Relaxed structures: In0.875Ga0.125As0.125P0.875/Al0.1875Ga0.8125As0.375P0.625 on GaAs(001)

Each layer is strained to the substrate's lattice, and an alloy is one quasirandom cell.

A superlattice of the two layers (Al4As12Ga23In21P36), relaxed in r2SCAN:
96
Lattice="7.9917 0 0 0 7.9917 0 0 0 34.4002" pbc="T T T"
In 4.017 0.017 0.722
In 7.97 0.014 0.754
In 3.971 3.97 0.799
In 0.03 3.971 0.861
P 5.983 0.002 2.272
P 5.97 3.994 2.321
As 2.009 0.097 2.357
P 2.031 3.886 2.428
In 5.97 1.977 3.824
In 5.966 6.016 3.815
Ga 2.024 2.007 3.872
In 2.02 5.974 3.851
P 0.089 1.999 5.226
P 3.912 1.905 5.327
P 7.978 5.989 5.312
P 4.003 6.091 5.397
In 0.014 0.019 6.795
Ga 3.979 0.008 6.781
In 0.01 3.974 6.8
In 3.985 3.987 6.789
P 5.886 0.002 8.203
P 2.105 7.981 8.224
P 2.003 4.008 8.325
P 5.988 3.999 8.303
In 2.058 1.972 9.781
In 5.932 1.978 9.776
In 2.016 6.021 9.828
In 5.971 6.016 9.82
As 7.99 1.982 11.328
P 3.996 2.002 11.371
P 0.006 6.002 11.353
P 3.987 5.989 11.394
In 4.003 0.013 12.902
In 0.026 4.015 12.929
In 3.974 3.98 12.925
In 7.981 7.962 12.93
P 5.995 4.007 14.42
P 5.985 7.984 14.439
P 2 3.901 14.522
As 2.003 0.092 14.556
In 5.995 2.004 15.942
Ga 1.992 2.055 16.008
In 2.007 5.939 16.009
In 5.986 5.992 15.961
P 0.075 2.018 17.421
P 3.918 2.024 17.415
P 4.013 5.981 17.528
P 7.978 5.981 17.512
Ga 0.017 0.02 18.747
Ga 3.979 0.03 18.74
Al 4.03 3.979 18.79
Ga 7.963 3.982 18.797
As 5.992 0.026 20.135
P 5.991 3.972 20.136
As 2 0.007 20.173
As 2.005 3.991 20.172
Ga 5.993 2.047 21.525
Ga 5.991 5.947 21.487
Ga 2 2 21.581
Ga 2.001 5.993 21.568
P 7.97 5.982 22.834
P 4.015 2.012 22.875
P 7.974 2.011 22.852
P 4.019 5.981 22.86
Ga 7.938 7.991 24.13
Ga 4.05 -0.001 24.159
Al 4.003 3.998 24.203
Ga 7.984 3.999 24.172
P 6.012 -0.001 25.505
P 1.981 4 25.498
P 6.01 3.997 25.504
As 1.981 7.989 25.503
Ga 6.042 1.998 26.818
Ga 6.042 5.994 26.819
Ga 1.948 2.047 26.859
Al 1.949 5.944 26.862
As 4.012 2.012 28.204
P 7.975 2.01 28.203
As 4.01 5.979 28.197
P 7.976 5.982 28.198
Ga 7.936 3.999 29.544
Ga 7.984 7.989 29.506
Al 4.055 4 29.622
Ga 4.002 7.989 29.582
As 1.98 3.998 30.925
As 1.976 7.987 30.945
P 6.016 4.003 30.953
As 6.016 7.985 30.965
Ga 1.979 2.008 32.337
Ga 6.015 2.053 32.312
Ga 6.011 5.937 32.346
Ga 1.982 5.981 32.35
P 4.003 2.02 33.592
P 7.986 2.026 33.641
P 3.988 5.965 33.635
P 0.01 5.958 33.679
